Relaxed structures: I41/amd YSi2(001) on Fm-3m SrO(100)

4 cells of YSi2(001) on 5 of SrO(100), with [100] along [01-3]; the film is strained by +3.0% and +3.0% in the plane and −4.7% along its normal. The learned potential PET-MAD placed the film on the substrate, for up to three pairs of terminations. DFT then relaxed up to 6 Å on each side of the interface, with the rest of the substrate held and the rest of the film rigid, and the same atoms of each slab alone.

The interface (35 O, 32 Si, 35 Sr and 16 Y atoms), relaxed in r2SCAN+rVV10:
118
Lattice="3.6408 7.2816 0 -7.2816 3.6408 0 0 0 44.8" pbc="T T F"
Sr 0 0 6.931
Sr -3.641 3.641 6.931
Sr 0 3.641 6.931
Sr -3.641 7.282 6.931
Sr 0 7.282 6.931
O -1.821 1.816 7.002
O -5.462 5.457 7.002
O -1.822 5.457 7.002
O 1.819 5.457 7.002
O -1.822 9.098 7.002
O -0.001 0.001 9.482
Sr -1.82 1.822 9.481
O -3.642 3.642 9.482
O -0.001 3.642 9.482
Sr -5.461 5.463 9.481
Sr -1.82 5.463 9.481
Sr 1.821 5.463 9.481
O -3.642 7.283 9.482
O -0.001 7.283 9.482
Sr -1.82 9.104 9.481
Sr 0 0 12.063
O -1.82 1.82 12.063
Sr -3.641 3.641 12.063
Sr 0 3.641 12.063
O -5.461 5.461 12.063
O -1.82 5.461 12.063
O 1.82 5.461 12.063
Sr -3.641 7.282 12.063
Sr 0 7.282 12.063
O -1.82 9.102 12.063
O 0 0 14.637
Sr -1.82 1.82 14.637
O -3.641 3.641 14.637
O 0 3.641 14.637
Sr -5.461 5.461 14.637
Sr -1.82 5.461 14.637
Sr 1.82 5.461 14.637
O -3.641 7.282 14.637
O 0 7.282 14.637
Sr -1.82 9.102 14.637
Sr 0 0 17.212
O -1.82 1.82 17.212
Sr -3.641 3.641 17.212
Sr 0 3.641 17.212
O -5.461 5.461 17.212
O -1.82 5.461 17.212
O 1.82 5.461 17.212
Sr -3.641 7.282 17.212
Sr 0 7.282 17.212
O -1.82 9.102 17.212
Sr -1.819 5.458 19.745
Sr -1.817 1.834 19.772
O -3.607 3.669 19.827
O -0.028 3.672 19.824
Sr -5.444 5.456 19.773
Sr 1.811 5.46 19.773
O -3.607 7.248 19.824
O -0.028 7.246 19.823
Sr -1.819 9.087 19.772
O -3.639 10.92 19.765
O -1.797 1.86 22.188
O -5.416 5.438 22.187
O 1.785 5.477 22.194
O -1.832 9.051 22.185
Sr 0 0.001 22.299
Sr -3.754 3.539 22.44
Sr 0.097 3.529 22.424
Sr -3.718 7.388 22.428
Sr 0.116 7.363 22.424
O -1.807 5.454 22.984
Si -1.794 5.393 24.666
Si -5.384 7.144 25.332
Si 0.085 8.997 25.361
Si -3.538 10.797 25.418
Y -0.818 2.583 26.425
Y -4.485 4.432 26.45
Y 1.022 6.25 26.407
Y -2.66 8.097 26.438
Si -1.724 5.35 27.088
Si -5.378 7.165 27.584
Si 0.084 8.977 27.623
Si -3.56 10.806 27.657
Si -2.595 3.615 28.729
Si -0.873 7.063 28.726
Si -6.281 5.357 28.771
Si -4.475 8.973 28.77
Y 0.093 4.43 29.941
Y -3.562 6.253 29.942
Y 1.9 8.077 29.942
Y -1.73 9.889 29.944
Si -2.647 3.516 31.029
Si -6.288 5.337 31.029
Si -0.827 7.157 31.029
Si -4.467 8.978 31.029
Si -0.823 2.615 32.171
Si -4.464 4.436 32.171
Si 0.998 6.256 32.171
Si -2.643 8.077 32.171
Y -1.737 5.344 33.285
Y -5.378 7.165 33.285
Y 0.083 8.985 33.285
Y -3.557 10.806 33.285
Si -0.822 2.612 34.455
Si -4.463 4.433 34.455
Si 0.998 6.253 34.455
Si -2.643 8.073 34.455
Si 0.078 4.435 35.64
Si -3.563 6.255 35.64
Si 1.898 8.076 35.64
Si -1.743 9.896 35.64
Y -2.647 3.523 36.851
Y -6.288 5.344 36.851
Y -0.827 7.164 36.851
Y -4.468 8.985 36.851
Si 0.082 4.43 37.914
Si -3.558 6.25 37.914
Si 1.903 8.07 37.914
Si -1.738 9.891 37.914

The strained slab of I41/amd YSi2(001) alone (32 Si and 16 Y atoms), relaxed in r2SCAN+rVV10:
48
Lattice="3.6408 7.2816 0 -7.2816 3.6408 0 0 0 25.92" pbc="T T F"
Si -1.723 5.336 6.647
Si -5.363 7.156 6.646
Si 0.098 8.977 6.647
Si -3.543 10.797 6.646
Y -0.814 2.606 7.738
Y -4.455 4.426 7.738
Y 1.006 6.246 7.739
Y -2.634 8.067 7.738
Si -1.726 5.338 8.904
Si -5.367 7.158 8.904
Si 0.095 8.979 8.904
Si -3.547 10.799 8.904
Si -2.63 3.515 10.124
Si -6.27 5.335 10.124
Si -0.809 7.156 10.124
Si -4.45 8.976 10.124
Y 0.1 4.425 11.303
Y -3.54 6.245 11.304
Y 1.921 8.065 11.303
Y -1.72 9.886 11.303
Si -2.632 3.511 12.389
Si -6.273 5.331 12.389
Si -0.812 7.152 12.389
Si -4.453 8.972 12.389
Si -0.808 2.61 13.53
Si -4.449 4.43 13.53
Si 1.012 6.251 13.53
Si -2.629 8.071 13.53
Y -1.722 5.339 14.645
Y -5.363 7.159 14.645
Y 0.098 8.98 14.645
Y -3.543 10.8 14.645
Si -0.808 2.607 15.815
Si -4.449 4.427 15.815
Si 1.013 6.247 15.815
Si -2.628 8.068 15.815
Si 0.092 4.429 16.999
Si -3.548 6.25 16.999
Si 1.913 8.07 16.999
Si -1.728 9.89 16.999
Y -2.632 3.518 18.211
Y -6.273 5.338 18.211
Y -0.812 7.159 18.211
Y -4.453 8.979 18.211
Si 0.097 4.424 19.274
Si -3.544 6.244 19.274
Si 1.917 8.065 19.274
Si -1.723 9.885 19.274
